Relaxed surfaces of AlSbNb6 (Pm-3)

Miller indices refer to the conventional cell with roughly a = 5.2 Å. A slab's termination, or an adsorbate's site, needn't be the most stable one. Unless it was free, the lattice is the bulk crystal's, which may come from another functional.

A (100) slab (3 Al, 18 Nb and 3 Sb atoms), relaxed in PBEsol with the first 8 atoms held:
24
Lattice="5.1942 0 0 0 5.1942 0 0 0 29.0396" pbc="T T F"
Nb 0 2.597 12.584
Al 0 0 13.858
Nb 2.597 1.274 13.858
Nb 2.597 3.92 13.858
Nb 0 2.597 15.132
Nb 1.274 0 16.455
Nb 3.92 0 16.455
Sb 2.597 2.597 16.455
Nb 0 2.597 7.475
Al 0 0 8.682
Nb 2.597 1.331 8.708
Nb 2.597 3.863 8.708
Nb 0 2.597 9.88
Nb 1.281 0 11.252
Nb 3.913 0 11.252
Sb 2.597 2.597 11.292
Nb 0 2.597 17.76
Al 0 0 18.954
Nb 2.597 1.281 19.071
Nb 2.597 3.914 19.071
Nb 0 2.597 20.477
Nb 1.238 0 21.414
Nb 3.956 0 21.414
Sb 2.597 2.597 21.758

A (111) slab (8 Al, 48 Nb and 8 Sb atoms), relaxed in PBEsol:
64
Lattice="7.3457 0 0 0 12.7232 0 0 0 26.7755" pbc="T T F"
Al 0.012 -0.001 7.719
Nb 2.975 0.659 8.282
Nb 5.325 2.265 8.316
Nb 2.732 3.392 8.293
Nb 6.697 6.989 8.345
Nb 1.568 8.673 8.311
Nb 6.389 9.825 8.326
Sb 0.013 4.234 8.853
Sb 3.66 10.613 8.865
Nb 4.486 4.677 9.645
Nb 4.725 7.91 9.648
Nb 5.46 0.107 9.662
Nb 1.036 1.572 9.675
Nb 1.807 6.504 9.653
Nb 0.839 11.033 9.675
Al 3.673 2.119 10.551
Al 7.343 8.482 10.57
Nb 6.382 2.637 11.116
Nb 1.88 4.225 11.11
Nb 6.427 5.87 11.097
Nb 2.723 8.983 11.113
Nb 5.534 10.574 11.117
Nb 2.758 12.236 11.137
Sb 7.342 0 11.916
Sb 3.675 6.361 11.916
Nb 4.591 0.474 12.635
Nb 1.795 2.146 12.633
Nb 4.633 3.747 12.622
Nb 0.926 6.843 12.629
Nb 5.455 8.501 12.633
Nb 0.962 10.101 12.641
Al 7.345 4.245 13.384
Al 3.674 10.599 13.392
Nb 6.428 1.646 14.14
Nb 2.711 4.743 14.134
Nb 5.564 6.343 14.142
Nb 2.747 8 14.146
Nb 1.878 12.697 14.143
Nb 6.385 11.097 14.154
Sb 3.676 2.121 14.859
Sb 7.344 8.482 14.859
Nb 0.915 2.607 15.639
Nb 5.484 4.27 15.658
Nb 0.95 5.861 15.663
Nb 4.592 8.974 15.678
Nb 1.793 10.619 15.665
Nb 4.636 12.206 15.659
Al 0 0.001 16.225
Al 3.676 6.362 16.206
Nb 2.637 0.548 17.1
Nb 5.558 2.014 17.113
Nb 2.833 3.81 17.1
Nb 6.293 6.934 17.127
Nb 1.866 8.34 17.122
Nb 6.533 10.166 17.131
Sb 0.013 4.23 17.91
Sb 3.66 10.61 17.922
Nb 4.63 5.019 18.45
Nb 4.321 7.855 18.43
Nb 0.698 1.461 18.493
Nb 2.105 6.17 18.465
Nb 0.941 11.451 18.482
Nb 5.693 12.579 18.459
Al 3.661 2.122 19.056

A (211) slab (5 Al, 30 Nb and 5 Sb atoms), relaxed in PBEsol:
40
Lattice="7.3457 0 0 0 8.9966 0 0 0 24.3424" pbc="T T F"
Nb 0.991 2.408 7.68
Nb 6.334 6.734 7.671
Sb 3.727 1.413 7.824
Nb 5.71 3.575 7.987
Nb 1.8 8.032 8.041
Al 3.665 5.886 8.051
Nb 6.588 0.819 8.546
Nb 0.82 5.237 8.564
Nb 2.696 3.707 9.512
Nb 4.613 8.2 9.455
Nb 1.805 0.746 9.989
Nb 5.537 5.192 9.996
Al 0.004 3.001 10.171
Sb 7.328 7.488 10.172
Nb 4.639 2.246 10.54
Nb 2.753 6.796 10.562
Nb 6.371 0.742 11.601
Nb 0.932 5.212 11.64
Nb 1.896 2.238 12.131
Al 3.673 0 12.171
Sb 3.673 4.498 12.171
Nb 5.45 6.759 12.212
Nb 6.414 3.785 12.702
Nb 0.974 8.254 12.742
Nb 4.592 2.201 13.781
Nb 2.706 6.751 13.802
Sb 0.017 1.509 14.17
Al 7.341 5.996 14.171
Nb 1.809 3.805 14.347
Nb 5.541 8.25 14.353
Nb 4.65 5.29 14.83
Nb 2.732 0.797 14.887
Nb 6.526 3.759 15.778
Nb 0.758 8.178 15.797
Nb 5.546 0.965 16.301
Al 3.68 3.111 16.292
Nb 1.636 5.421 16.356
Sb 3.619 7.584 16.518
Nb 1.011 2.263 16.672
Nb 6.355 6.588 16.663

A (201) slab (10 Al, 60 Nb and 10 Sb atoms), relaxed in PBEsol:
80
Lattice="5.1942 0 0 0 23.2292 0 0 0 26.3946" pbc="T T F"
Sb 2.597 1.186 7.396
Nb 2.597 19.75 8.131
Nb 2.597 8.174 8.159
Nb 0 0.805 8.534
Al 0 9.363 8.578
Nb 0 18.188 8.648
Al 0 20.982 8.602
Nb 1.224 3.419 8.719
Nb 3.97 3.419 8.719
Nb 0 6.563 8.658
Nb 0 12.396 8.657
Nb 1.204 15.002 8.743
Nb 3.99 15.002 8.743
Nb 2.597 10.371 9.214
Nb 2.597 22.016 9.151
Sb 2.597 5.817 9.702
Sb 2.597 17.399 9.683
Nb 2.597 12.832 10.17
Nb 2.597 1.167 10.295
Nb 0 5.214 10.839
Nb 0 11.091 10.827
Nb 0 16.807 10.833
Nb 1.272 19.736 10.847
Nb 3.923 19.736 10.847
Nb 0 22.694 10.821
Nb 1.276 8.151 10.866
Nb 3.918 8.151 10.866
Al 0 2.31 10.961
Al 0 13.926 10.997
Nb 2.597 3.489 11.438
Nb 2.597 15.116 11.464
Sb 2.597 22.041 12.034
Sb 2.597 10.481 12.057
Nb 2.597 5.843 12.631
Nb 2.597 17.46 12.608
Nb 1.279 1.14 13.169
Nb 3.916 1.14 13.169
Nb 0 4.117 13.218
Al 0 6.969 13.197
Nb 0 9.82 13.176
Nb 1.279 12.797 13.226
Nb 3.916 12.797 13.226
Nb 0 15.725 13.212
Al 0 18.583 13.197
Nb 0 21.441 13.183
Nb 2.597 8.095 13.763
Nb 2.597 19.707 13.786
Sb 2.597 3.456 14.338
Sb 2.597 15.126 14.361
Nb 2.597 22.05 14.931
Nb 2.597 10.448 14.957
Al 0 0.011 15.398
Al 0 11.628 15.433
Nb 1.276 5.786 15.528
Nb 3.918 5.786 15.528
Nb 1.272 17.431 15.547
Nb 3.923 17.431 15.547
Nb 0 2.846 15.568
Nb 0 8.724 15.555
Nb 0 14.473 15.573
Nb 0 20.359 15.561
Nb 2.597 12.77 16.1
Nb 2.597 1.105 16.225
Sb 2.597 8.12 16.693
Sb 2.597 19.768 16.712
Nb 2.597 3.566 17.181
Nb 2.597 15.151 17.243
Nb 0 1.542 17.738
Nb 0 7.374 17.737
Nb 1.224 10.518 17.676
Nb 3.97 10.518 17.676
Nb 0 18.978 17.747
Nb 1.204 22.165 17.652
Nb 3.99 22.165 17.652
Al 0 4.575 17.817
Al 0 16.185 17.792
Nb 0 13.133 17.86
Nb 2.597 5.763 18.236
Nb 2.597 17.417 18.263
Sb 2.597 12.752 18.999

A (110) slab (3 Al, 18 Nb and 3 Sb atoms), relaxed in PBEsol with the first 8 atoms held:
24
Lattice="5.1942 0 0 0 7.3457 0 0 0 24.8977" pbc="T T F"
Sb 2.597 0 11.063
Al 0 3.673 11.063
Nb 2.597 4.574 11.964
Nb 0 6.41 11.998
Nb 1.274 1.836 12.899
Nb 3.92 1.836 12.899
Nb 0 4.608 13.8
Nb 2.597 6.445 13.835
Sb 2.597 3.583 7.424
Al 0 0.098 7.668
Nb 2.597 0.833 8.321
Nb 0 2.884 8.323
Nb 1.289 5.477 9.237
Nb 3.905 5.477 9.237
Nb 0 1.03 10.182
Nb 2.597 2.713 10.161
Al 0 0.02 14.673
Sb 2.597 3.646 14.674
Nb 2.597 0.919 15.819
Nb 0 2.689 15.857
Nb 1.276 5.528 16.434
Nb 3.919 5.528 16.434
Nb 0 0.65 17.311
Nb 2.597 2.902 17.339

A (210) slab (5 Al, 30 Nb and 5 Sb atoms), relaxed in PBEsol with the first 16 atoms held:
40
Lattice="5.1942 0 0 0 11.6146 0 0 0 25.8248" pbc="T T F"
Al 0 2.323 10.896
Nb 0 6.991 11.466
Nb 2.597 2.893 12.036
Nb 1.274 0 12.058
Nb 3.92 0 12.058
Sb 2.597 5.807 12.058
Nb 2.597 8.722 12.08
Nb 0 4.624 12.649
Al 0 9.292 13.219
Nb 0 2.345 13.789
Sb 2.597 1.161 14.381
Nb 2.597 4.076 14.403
Nb 1.274 6.969 14.381
Nb 3.92 6.969 14.381
Nb 2.597 9.861 14.359
Nb 0 11.593 14.972
Sb 2.597 3.424 7.258
Nb 2.597 0.419 7.512
Nb 2.597 6.327 7.512
Nb 1.36 9.227 7.589
Nb 3.834 9.227 7.589
Nb 0 2.547 8.128
Al 0 6.962 8.61
Nb 0 0.073 9.029
Nb 2.597 1.728 9.668
Nb 1.278 4.64 9.667
Nb 3.917 4.64 9.667
Nb 2.597 7.537 9.662
Sb 2.597 10.474 9.83
Nb 0 9.259 10.304
Al 0 4.651 15.405
Nb 0 9.314 16.113
Nb 1.281 2.424 16.628
Nb 3.913 2.424 16.628
Nb 2.597 11.118 16.704
Nb 2.597 5.206 16.765
Sb 2.597 8.155 16.795
Nb 0 6.74 17.173
Al 0 0.112 17.648
Nb 0 4.485 18.08

A (221) slab (12 Al, 72 Nb and 12 Sb atoms), relaxed in PBEsol:
96
Lattice="11.6146 0 0 -4.6458 13.9375 0 0 0 25.1684" pbc="T T F"
Sb 1.208 0.393 7.398
Nb 5.727 12.869 7.649
Nb 8.181 5.946 7.714
Nb 8.109 0.48 8.066
Nb 5.821 7.446 8.082
Nb 5.641 4.735 8.351
Nb -2.735 11.629 8.394
Nb 3.235 11.651 8.374
Nb -0.328 4.613 8.453
Al 2.434 4.737 8.453
Al 0.045 11.696 8.467
Nb 10.375 1.481 8.798
Nb 8.057 8.478 8.842
Nb 3.431 0.323 9.131
Sb 5.81 1.932 9.081
Nb 8.185 3.82 9.107
Nb 1.039 7.214 9.15
Sb 3.466 8.856 9.082
Nb 5.842 10.776 9.118
Nb 1.187 2.34 9.553
Nb -1.159 9.296 9.612
Nb -1.714 6.19 9.925
Nb 4.203 6.152 9.979
Nb -4.076 13.143 9.977
Nb 1.853 13.123 9.969
Al 7.05 6.206 10.194
Al 4.695 13.169 10.18
Nb 3.486 3.052 10.444
Nb 1.121 10 10.422
Nb 8.167 1.726 10.826
Nb 1.123 5.321 10.825
Nb 5.851 8.683 10.829
Nb -1.238 12.289 10.821
Sb -1.138 3.493 10.918
Sb -3.473 10.463 10.915
Nb 3.495 10.85 11.248
Nb 5.842 3.897 11.258
Al 2.333 0.789 11.74
Nb 5.205 0.769 11.724
Nb 11.106 0.799 11.71
Nb 2.874 7.729 11.733
Nb 8.787 7.769 11.715
Al 0.013 7.747 11.76
Nb 8.13 4.578 12.167
Nb 5.799 11.552 12.155
Nb 1.23 3.262 12.561
Sb 3.496 5.035 12.595
Nb 5.752 6.803 12.618
Nb -1.106 10.232 12.551
Sb 1.149 12 12.573
Nb 3.416 13.773 12.607
Nb -1.153 5.483 13.013
Nb -3.484 12.457 13.001
Nb 4.087 2.328 13.444
Al 6.958 2.308 13.429
Nb 1.772 9.305 13.436
Al 4.633 9.288 13.408
Nb 9.801 2.298 13.458
Nb 7.474 9.266 13.453
Nb 1.151 6.185 13.92
Nb -1.196 13.138 13.91
Nb 1.125 1.372 14.343
Nb 5.884 4.745 14.348
Sb 8.119 6.572 14.253
Nb -1.205 8.352 14.339
Nb 3.523 11.714 14.343
Sb 5.784 13.542 14.25
Nb 5.806 0.045 14.724
Nb 3.525 7.035 14.747
Al -0.05 3.865 14.988
Al -2.404 10.828 14.975
Nb 2.792 3.911 15.199
Nb 8.722 3.892 15.192
Nb 6.36 10.845 15.243
Nb 0.443 10.883 15.19
Nb 8.105 0.757 15.615
Nb 5.805 7.739 15.557
Nb 5.861 2.775 16.037
Nb 3.606 9.82 16.019
Sb 3.482 1.165 16.087
Nb -1.196 6.258 16.051
Sb 1.179 8.179 16.086
Nb -3.539 13.215 16.061
Nb 8.204 8.557 16.326
Nb 10.531 1.616 16.371
Al 4.6 5.339 16.701
Al 2.212 12.298 16.716
Nb 4.974 12.421 16.715
Nb 1.411 5.383 16.794
Nb 7.381 5.406 16.774
Nb -0.995 12.3 16.817
Nb 1.183 2.617 17.102
Nb -1.175 9.589 17.087
Nb -1.081 4.166 17.519
Nb -3.535 11.089 17.454
Sb 8.084 2.705 17.771

A (312) slab (8 Al, 48 Nb and 8 Sb atoms), relaxed in PBEsol with the first 24 atoms held:
64
Lattice="8.9966 0 0 -2.9989 11.2208 0 0 0 25.5452" pbc="T T F"
Nb 2.235 6.608 11.201
Nb 3.763 9.399 11.214
Nb 0.764 2.019 11.555
Al 0 4.809 11.568
Sb 4.498 4.809 11.568
Nb -0.764 7.599 11.581
Nb 5.234 0.219 11.921
Nb 6.762 3.009 11.934
Nb 3.763 2.185 12.602
Nb -0.764 10.616 12.589
Nb 6.762 6.026 12.943
Nb 8.233 0.386 12.969
Sb 1.499 8.816 12.956
Al 5.998 8.816 12.956
Nb 2.235 4.227 13.31
Nb 3.763 7.017 13.323
Nb -0.764 3.403 13.977
Nb 0.764 6.193 13.991
Sb 1.499 1.603 14.344
Al 5.998 1.603 14.344
Nb 3.763 10.034 14.331
Nb 5.234 4.393 14.357
Nb -0.764 8.234 14.698
Nb 0.764 11.024 14.711
Sb 1.527 3.964 7.415
Al 5.825 4.046 7.599
Nb 6.669 1.421 7.655
Nb 5.175 6.997 7.688
Nb 3.624 2.025 7.805
Nb -0.568 10.653 8.016
Nb 5.097 9.766 8.516
Nb 0.856 1.313 8.568
Nb 3.729 5.315 8.831
Sb -1.432 7.99 8.754
Al 2.906 8.023 8.855
Nb 2.255 10.945 8.853
Nb -0.76 3.375 9.11
Nb 0.658 6.054 9.137
Nb 5.19 2.548 9.825
Nb 6.781 5.413 9.848
Nb 0.762 9.295 10.147
Nb 2.263 3.594 10.195
Al 3.016 0.83 10.29
Sb 7.513 0.802 10.257
Nb 5.207 7.436 10.512
Nb -2.219 10.231 10.475
Nb 5.215 7.404 15.442
Nb -2.228 10.228 15.478
Al 2.998 5.569 15.562
Sb -1.482 5.594 15.741
Nb 2.268 8.341 15.707
Nb 3.735 2.8 15.809
Nb 8.135 1.085 15.995
Nb 0.883 3.794 16.172
Nb 5.295 0.355 16.714
Nb 6.687 2.932 16.661
Nb 2.273 0.991 16.973
Nb 0.874 6.564 17.011
Al 0.165 9.54 17.03
Nb -2.134 7.998 17.236
Sb 4.489 9.736 17.24
Nb 5.137 5.138 17.289
Nb 3.497 7.036 17.807
Nb 2.621 4.344 17.951

A (312) slab (16 Al, 96 Nb and 16 Sb atoms), relaxed in PBEsol:
128
Lattice="11.6146 0 0 4.6458 17.3832 0 0 0 26.5667" pbc="T T F"
Nb 10.452 15.479 7.651
Nb 8.072 17.017 7.771
Nb 5.669 0.733 8.272
Sb 1.083 1.291 8.332
Nb 3.422 3.138 8.322
Sb 3.437 9.921 8.43
Nb 7.921 14.374 8.545
Nb 5.242 5.607 8.603
Nb 11.181 5.56 8.635
Al 2.384 5.721 8.566
Nb 13.583 14.292 8.644
Al 4.734 14.4 8.611
Nb 12.635 8.402 8.836
Nb 14.982 17.047 8.847
Nb 8.186 1.635 8.926
Nb 10.469 10.225 9.008
Nb 10.492 13.658 9.41
Nb 8.242 4.993 9.525
Nb 10.35 2.59 9.577
Nb 12.672 11.272 9.581
Sb 5.878 3.171 9.801
Sb 8.115 11.761 9.757
Nb 6.483 16.127 9.82
Nb 12.205 16.158 9.762
Nb 4.142 7.426 9.861
Nb 10.012 7.409 9.857
Al 6.991 7.503 9.877
Nb 3.492 1.404 10.135
Nb 1.151 3.603 10.092
Nb 5.689 10.257 10.133
Al 9.347 16.19 10.051
Nb 3.465 12.272 10.164
Nb 12.771 6.734 10.842
Nb 15.035 15.435 10.813
Nb 3.493 4.47 10.851
Nb 5.791 13.148 10.897
Nb 0.538 0.606 11.196
Nb 6.441 0.672 11.196
Nb 2.897 9.299 11.211
Nb 8.809 9.293 11.16
Al 9.285 0.618 11.279
Sb 10.503 4.967 11.296
Al 11.656 9.304 11.314
Sb 12.766 13.691 11.272
Nb 8.175 3.252 11.524
Nb 10.482 11.916 11.509
Nb 8.153 14.127 11.515
Nb 5.858 5.49 11.554
Nb 8.135 6.323 12.216
Nb 5.794 8.624 12.17
Nb 10.436 15.018 12.298
Nb 8.063 17.274 12.288
Nb 11.059 2.479 12.534
Al 2.297 2.496 12.595
Nb 5.179 2.517 12.581
Sb 3.512 6.805 12.608
Al 4.63 11.192 12.607
Nb 7.511 11.191 12.583
Nb 13.377 11.196 12.557
Sb 5.815 15.512 12.606
Nb 10.475 7.323 12.937
Nb 12.763 16.033 12.941
Nb 12.821 5.082 12.964
Nb 15.148 13.798 12.953
Nb 8.086 1.747 13.602
Nb 12.789 8.179 13.626
Nb 10.405 10.414 13.614
Nb 15.077 16.889 13.629
Sb 5.78 0.024 13.959
Nb 4.113 4.312 13.986
Al 6.994 4.333 13.972
Nb 9.847 4.35 14.033
Sb 8.122 8.7 13.961
Nb 6.426 13.021 13.984
Al 9.307 13.021 13.96
Nb 12.175 13.017 14.009
Nb 5.875 6.938 14.279
Nb 3.502 9.194 14.269
Nb 1.157 0.506 14.351
Nb 8.144 15.588 14.397
Nb 3.434 1.339 15.013
Nb 1.117 3.577 15.043
Nb 5.784 10.086 15.052
Nb 3.456 12.297 15.057
Sb 10.403 1.862 15.27
Al 11.622 6.211 15.288
Sb 12.786 10.521 15.295
Al 13.896 14.908 15.252
Nb 2.85 6.157 15.371
Nb 8.754 6.224 15.371
Nb 5.129 14.919 15.407
Nb 11.041 14.913 15.356
Nb 8.136 0.095 15.725
Nb 5.799 2.359 15.716
Nb 8.147 11.065 15.67
Nb 10.517 8.777 15.754
Nb 5.799 5.425 16.431
Nb 10.473 11.94 16.403
Nb 8.249 13.955 16.433
Nb 8.14 3.226 16.475
Al 4.591 8.022 16.516
Nb 7.454 8.085 16.747
Al 6.946 16.709 16.69
Nb 9.795 16.786 16.706
Nb 15.54 16.803 16.709
Sb 3.414 3.658 16.765
Nb 13.347 8.055 16.805
Sb 5.823 12.452 16.81
Nb 1.05 1.836 17.042
Nb 10.556 4.24 16.99
Nb 12.88 12.94 16.985
Nb 3.445 10.554 17.156
Nb 12.72 5.194 17.641
Nb 15.083 13.988 17.558
Nb 10.57 7.165 17.72
Nb 12.917 15.81 17.731
Nb 9.725 1.269 17.931
Nb 11.969 9.92 17.923
Al 6.908 1.108 18.001
Nb 4.05 1.222 17.963
Nb 6.016 9.838 18.022
Al 9.203 9.813 17.956
Sb 10.501 14.291 18.137
Nb 5.87 3.691 18.245
Sb 8.208 5.538 18.234
Nb 3.623 6.096 18.295
Nb 5.865 7.196 18.796
Nb 3.486 8.734 18.916
